Relaxed point defects in Al2GeTe (I-42d)

Each is one defect in a periodic cell, named by the atoms that it adds and removes. Nearby atoms may have rearranged, and its site needn't be the most stable one. Unless it was free, the lattice is the bulk crystal's, which may come from another functional.

Cr in place of one Al atom (Al23CrGe12Te12, charge +1, atomic moments summing to 2.1 μB), loosely relaxed in r2SCAN:
48
Lattice="2.9911 -8.9732 -5.9823 2.9911 8.9732 -5.9823 8.9732 -2.9911 5.9823" pbc="T T T"
Ge 5.99 -3.011 -8.985
Te 8.98 -0.057 -8.975
Ge 5.96 2.957 -9.017
Al 4.463 -4.225 -7.489
Al 7.454 -1.782 -7.461
Al 4.471 1.692 -7.478
Te 5.957 -5.974 -5.982
Ge 8.968 -3.013 -5.983
Te 5.981 -0.014 -5.986
Te 11.929 0.001 -5.98
Ge 3.009 3.007 -6.007
Ge 8.958 2.996 -5.99
Ge 2.998 -8.907 -5.928
Al 7.721 -4.48 -4.459
Al 4.221 -1.491 -4.479
Al 10.19 -1.503 -4.482
Al 7.721 1.498 -4.489
Al 4.251 4.484 -4.5
Cr 4.349 -7.474 -4.448
Al 13.704 -4.48 -4.445
Ge 8.967 -5.988 -2.995
Te 5.972 -2.978 -2.993
Te 11.932 -3.002 -2.994
Ge 2.999 0.025 -2.995
Ge 8.971 0.011 -3.002
Te 5.981 2.997 -2.995
Ge 8.99 5.966 -2.971
Al 10.465 -10.664 -1.501
Al 7.47 -7.218 -1.502
Al 4.49 -4.737 -1.519
Al 10.438 -4.742 -1.484
Al 1.518 -1.205 -1.486
Al 7.486 -1.228 -1.498
Al 4.497 1.243 -1.496
Al 10.476 1.248 -1.514
Al 7.479 4.724 -1.487
Ge 11.967 -5.961 -0.012
Te 2.997 -2.985 -0.016
Te 8.97 -2.979 -0.002
Ge 6.002 0.018 -0.005
Te 9 2.998 -0.01
Al 10.703 -7.463 1.448
Al 7.235 -4.488 1.478
Al 4.782 -1.505 1.47
Al 10.736 -1.485 1.479
Al 7.235 1.513 1.494
Te 8.992 -5.961 3.009
Te 8.977 0.013 2.977

Cr in place of one Al atom (Al23CrGe12Te12, charge -1, atomic moments summing to 3.3 μB), relaxed in r2SCAN:
48
Lattice="2.9911 -8.9732 -5.9823 2.9911 8.9732 -5.9823 8.9732 -2.9911 5.9823" pbc="T T T"
Ge 5.976 -2.939 -8.997
Ge 5.973 2.866 -9.016
Te 9.047 -0.058 -8.874
Al 4.499 -4.207 -7.507
Al 7.487 -1.758 -7.457
Al 4.467 1.763 -7.456
Te 6.056 -5.902 -6.077
Ge 8.991 -2.981 -5.959
Te 5.97 -0.01 -5.969
Te 11.976 0.002 -5.96
Cr 4.481 -7.494 -4.499
Al 7.753 -4.495 -4.497
Al 13.732 -4.415 -4.513
Al 4.218 -1.507 -4.477
Al 10.226 -1.484 -4.469
Al 7.74 1.497 -4.497
Al 4.221 4.522 -4.493
Ge 8.964 -6.005 -2.991
Te 5.97 -3.019 -3
Te 11.944 -2.998 -2.964
Ge 2.982 0.002 -2.99
Ge 8.965 0.006 -2.983
Te 5.99 3.008 -3.027
Ge 8.956 5.96 -3.022
Al 10.427 -10.735 -1.525
Al 7.496 -7.255 -1.47
Al 4.438 -4.803 -1.527
Al 10.452 -4.759 -1.49
Al 1.441 -1.161 -1.458
Al 7.454 -1.248 -1.501
Al 4.492 1.275 -1.524
Al 10.463 1.262 -1.494
Al 7.472 4.745 -1.492
Ge 11.925 -11.828 0.03
Ge 5.983 -5.983 -0.021
Ge 11.962 -5.995 -0.002
Te 2.967 -2.978 -0.029
Te 8.963 -2.99 -0.003
Ge 5.958 0.003 -0.014
Ge 11.945 0.018 0.013
Te 8.967 2.999 -0.002
Al 10.765 -7.521 1.515
Al 7.22 -4.507 1.492
Al 4.722 -1.501 1.494
Al 10.713 -1.484 1.506
Al 7.216 1.492 1.48
Te 8.981 -5.973 2.997
Te 8.955 0.01 2.98

Cr in place of one Al atom (Al23CrGe12Te12, charge -3, atomic moments summing to 3.5 μB), relaxed in r2SCAN:
48
Lattice="2.9911 -8.9732 -5.9823 2.9911 8.9732 -5.9823 8.9732 -2.9911 5.9823" pbc="T T T"
Ge 5.971 -2.921 -9.004
Ge 6.016 2.884 -9.016
Te 9.05 -0.08 -8.887
Al 4.502 -4.177 -7.506
Al 7.499 -1.769 -7.459
Al 4.492 1.826 -7.466
Te 6.057 -5.881 -6.092
Ge 3.012 -8.827 -5.956
Ge 8.998 -2.985 -5.955
Te 5.971 -0.006 -5.973
Al 13.767 -4.398 -4.551
Cr 4.542 -7.464 -4.496
Al 7.747 -4.494 -4.499
Al 4.21 -1.501 -4.48
Al 10.235 -1.483 -4.475
Al 7.744 1.496 -4.496
Al 4.211 4.534 -4.492
Ge 8.953 -6.005 -2.992
Te 5.954 -3.026 -2.991
Te 11.963 -2.989 -2.968
Ge 2.965 -0.012 -2.984
Ge 8.954 -0.012 -2.987
Te 5.984 3.004 -3.027
Te 11.945 2.956 -3.014
Al 10.452 -10.783 -1.509
Al 7.468 -7.265 -1.486
Al 4.38 -4.798 -1.496
Al 10.459 -4.765 -1.499
Al 1.399 -1.17 -1.468
Al 7.439 -1.247 -1.502
Al 10.448 1.236 -1.493
Al 4.453 1.265 -1.5
Al 7.476 4.753 -1.501
Te 8.997 -8.98 0.012
Ge 5.964 -5.986 -0.031
Ge 11.952 -5.997 0.007
Te 8.961 -2.993 -0.002
Te 2.962 -2.933 0.002
Ge 5.948 0 -0.007
Ge 11.941 0.02 0.018
Te 8.963 2.997 -0.002
Al 10.773 -7.528 1.549
Al 7.213 -4.536 1.485
Al 4.733 -1.503 1.52
Al 10.726 -1.479 1.515
Al 7.206 1.491 1.481
Ge 5.985 -3.028 2.954
Te 8.952 0.014 2.984

Cr in place of one Al atom (Al23CrGe12Te12, charge -2, atomic moments summing to 3.6 μB), relaxed in r2SCAN:
48
Lattice="2.9911 -8.9732 -5.9823 2.9911 8.9732 -5.9823 8.9732 -2.9911 5.9823" pbc="T T T"
Ge 5.971 -2.93 -8.995
Ge 6.006 2.893 -9.012
Te 9.048 -0.076 -8.908
Al 4.505 -4.198 -7.496
Al 7.505 -1.752 -7.469
Al 4.489 1.818 -7.465
Te 6.058 -5.887 -6.074
Ge 3.01 -8.845 -5.959
Ge 9.001 -2.973 -5.958
Te 5.973 -0.002 -5.977
Cr 4.518 -7.462 -4.496
Al 7.749 -4.488 -4.504
Al 13.761 -4.403 -4.543
Al 4.22 -1.498 -4.482
Al 10.248 -1.474 -4.479
Al 7.739 1.498 -4.499
Al 4.221 4.534 -4.492
Ge 8.952 -6.004 -2.991
Te 5.957 -3.026 -2.995
Te 11.961 -2.987 -2.967
Ge 2.968 -0.011 -2.983
Ge 8.958 -0.007 -2.987
Te 5.985 3.001 -3.025
Te 11.945 2.956 -3.017
Ge 8.977 5.942 -3.022
Al 10.454 -10.779 -1.503
Al 7.464 -7.274 -1.492
Al 4.385 -4.792 -1.502
Al 10.459 -4.756 -1.5
Al 7.44 -1.254 -1.506
Al 1.402 -1.185 -1.469
Al 4.454 1.273 -1.496
Al 10.447 1.251 -1.492
Al 7.474 4.745 -1.497
Te 9.003 -8.97 0.008
Ge 5.967 -5.985 -0.035
Ge 11.956 -5.994 0.005
Te 8.958 -2.993 -0.003
Te 2.962 -2.937 -0.002
Ge 5.948 -0.006 -0.006
Ge 11.937 0.021 0.02
Te 8.959 2.996 0.003
Al 10.769 -7.522 1.547
Al 7.218 -4.535 1.488
Al 4.729 -1.512 1.521
Al 10.712 -1.482 1.516
Al 7.21 1.488 1.482
Te 8.951 0.011 2.99

Cr in place of one Al atom (Al23CrGe12Te12, atomic moments summing to 2.8 μB), loosely relaxed in r2SCAN:
48
Lattice="2.9911 -8.9732 -5.9823 2.9911 8.9732 -5.9823 8.9732 -2.9911 5.9823" pbc="T T T"
Ge 5.99 -2.969 -8.999
Ge 5.978 2.913 -8.992
Te 8.958 -0.086 -8.896
Al 4.465 -4.187 -7.535
Al 4.485 1.723 -7.451
Al 7.465 -1.804 -7.43
Te 5.979 -5.905 -6.095
Ge 3.011 -8.878 -5.951
Te 5.98 -0.019 -5.969
Te 11.948 -0.011 -5.966
Ge 2.993 3.002 -5.986
Ge 8.979 -3.019 -5.95
Cr 4.445 -7.457 -4.478
Al 7.711 -4.508 -4.479
Al 13.742 -4.433 -4.479
Al 4.216 -1.503 -4.49
Al 10.208 -1.507 -4.462
Al 7.733 1.497 -4.487
Al 4.238 4.499 -4.495
Ge 8.948 -6.011 -2.994
Te 5.962 -2.998 -2.997
Te 11.947 -3.004 -2.971
Ge 2.994 0.012 -3.008
Ge 8.969 0.007 -2.986
Te 5.996 3.01 -3.008
Ge 8.982 5.977 -2.981
Al 10.476 -10.683 -1.508
Al 7.468 -7.252 -1.484
Al 4.469 -4.76 -1.507
Al 10.428 -4.75 -1.495
Al 1.495 -1.194 -1.49
Al 7.458 -1.232 -1.497
Al 4.484 1.268 -1.522
Al 10.477 1.252 -1.501
Al 7.484 4.738 -1.479
Ge 5.979 -5.98 -0.007
Ge 11.952 -5.975 -0.02
Te 2.985 -2.98 -0.018
Te 8.959 -2.981 -0.006
Ge 5.96 0.018 -0.012
Te 9.001 3.006 -0.002
Al 10.754 -7.503 1.477
Al 7.227 -4.492 1.492
Al 4.74 -1.492 1.496
Al 10.719 -1.486 1.486
Al 7.219 1.512 1.472
Te 8.997 -5.973 2.999
Te 8.959 0.02 2.958
